Crystal record: Zr3V3SiAs2 (P-62m)

This crystal was built from Zr3Ti3SiAs2 (P-62m; itself a constructed crystal) by replacing Ti by V.

Structure relaxed by r2SCAN in our DFT code. Also run on that structure: the hybrid HSE06 (our DFT code) and PBEsol+SOC (VASP). Relaxed separately: PBEsol (our DFT code).

Computing times, on virtual CPUs of a shared AMD EPYC server
Method | k-points | One run
r2SCAN (our DFT code) | 5×5×8 | 81 s on 1 CPU
r2SCAN (VASP) | 5×5×8 | not given
PBEsol (our DFT code) | 5×5×8 | 53 s on 1 CPU
PBEsol+SOC (VASP) | 5×5×8 | not given
MS-PBEl (VASP) | 5×5×8 | not given
HSE06 (our DFT code) | 5×5×8 | 90 s on 8 CPUs
PBEsol+DMFT (w2dynamics) | 12×6×6 | not given
One run is the wall time to compute the 9-atom cell from scratch, at fixed geometry with those k-points, plus any analysis of its bands, orbitals and charges, which differs between methods. DMFT's k-points and times are for primitive cells, which can have fewer atoms, and one run covers its bands and all the iterations of its loop.

r2SCAN tends to overstate a metal's moments. HSE06 tends to make a metal's bands too wide and its moments too large, so a GGA is often nearer to measurement. The density of states is a broadened average over interpolated bands, and can be 20% or more from the value at the Fermi level itself. The spins were started parallel, and another order may lie lower.

Property | r2SCAN | HSE06 | PBEsol | PBEsol+SOC
Formation energy (eV/atom) | −0.921 | n/a | −0.840 | n/a
Spin moment per atom (μB) | 0.48 | 0.55 | 0.33 | 0.37
Volume per atom (Å³) | 16.70 | n/a | 16.11 | n/a
Bulk modulus (GPa) | n/a | n/a | 165 | n/a
Density of states at E_F (states/eV per atom) | 0.39 | 0.22 | 0.77 | 0.69
Shear modulus (GPa) | n/a | n/a | 90 | n/a

It has no band gap in r2SCAN, and the states at the Fermi level are mainly V d and Zr d. It has none in HSE06 either. The machine-learned potential SevenNet-0 has no result, as it relaxes the crystal to another structure. Dynamical mean-field theory (PBEsol+DMFT in w2dynamics; U = 4.9 eV and J = 0.64 eV on V d; a static U of 2 eV on As p) describes the paramagnet at 600 K. Such results depend on U and J, and some true Mott insulators stay metals. The paramagnet is a metal whose quasiparticles are damped, so its mass enhancement is rough. It has a mass enhancement of 1.8 and unscreened d moments of up to 1.0 μB.

At 0 K, PBEsol finds no imaginary vibration at the zone centre.

The crystal is hexagonal (P-62m). Its primitive cell in extended XYZ format, in Å:
9
Lattice="6.9439 0 0 -3.4719 6.0136 0 0 0 3.5994" pbc="T T T"
Si 0 0 0
V 5.226 0 1.8
V 0.859 1.487 1.8
V -2.613 4.526 1.8
As 0 4.009 1.8
As 3.472 2.005 1.8
Zr 2.796 0 0
Zr 2.074 3.592 0
Zr -1.398 2.422 0